Relaxed structures: RhAgF6

In RhAgF6, every Rh atom was replaced by Al or Co. Each began in the structure of RhAgF6, and the atoms and the lattice relaxed within its symmetry.

RhAgF6 (R-3), spin-polarized, relaxed in PBEsol (GPAW):
{"group": "R-3", "cell": {"a": 5.075, "c": 14.53}, "sites": [["Ag", "3a", 0, 0, 0], ["F", "18f", 0.0141, 0.701, 0.4236], ["Rh", "3b", 0, 0, 0.5]]}

RhAgF6 (R-3), spin-polarized, relaxed in WC (SIESTA):
{"group": "R-3", "cell": {"a": 5.091, "c": 14.55}, "sites": [["Ag", "3a", 0, 0, 0], ["F", "18f", 0.0172, 0.6419, 0.0907], ["Rh", "3b", 0, 0, 0.5]]}

AlAgF6 (R-3), relaxed in r2SCAN (VASP):
{"group": "R-3", "cell": {"a": 4.899, "c": 13.534}, "sites": [["Ag", "3a", 0, 0, 0], ["Al", "3b", 0, 0, 0.5], ["F", "18f", 0.0053, 0.3051, 0.5764]]}

AlAgF6 (R-3), relaxed in PBEsol (GPAW):
{"group": "R-3", "cell": {"a": 4.954, "c": 13.534}, "sites": [["Ag", "3a", 0, 0, 0], ["Al", "3b", 0, 0, 0.5], ["F", "18f", 0.0105, 0.7027, 0.5767]]}

AlAgF6 (R-3), relaxed in WC (SIESTA):
{"group": "R-3", "cell": {"a": 4.875, "c": 13.616}, "sites": [["Ag", "3a", 0, 0, 0], ["Al", "3b", 0, 0, 0.5], ["F", "18f", 0.0095, 0.6963, 0.4235]]}

AlAgF6 (R-3), held on the lattice of RhAgF6, relaxed in r2SCAN (VASP) (doubtful):
{"group": "R-3", "cell": {"a": 5.02, "c": 14.525}, "sites": [["Ag", "3a", 0, 0, 0], ["Al", "3b", 0, 0, 0.5], ["F", "18f", 0.0187, 0.6222, 0.2404]]}

AlAgF6 (R-3), held on the lattice of RhAgF6, relaxed in PBEsol (GPAW):
{"group": "R-3", "cell": {"a": 5.075, "c": 14.53}, "sites": [["Ag", "3a", 0, 0, 0], ["Al", "3b", 0, 0, 0.5], ["F", "18f", 0.0161, 0.4013, 0.2407]]}

AlAgF6 (R-3), held on the lattice of RhAgF6, relaxed in WC (SIESTA):
{"group": "R-3", "cell": {"a": 5.093, "c": 14.544}, "sites": [["Ag", "3a", 0, 0, 0], ["Al", "3b", 0, 0, 0.5], ["F", "18f", 0.0207, 0.6321, 0.2405]]}
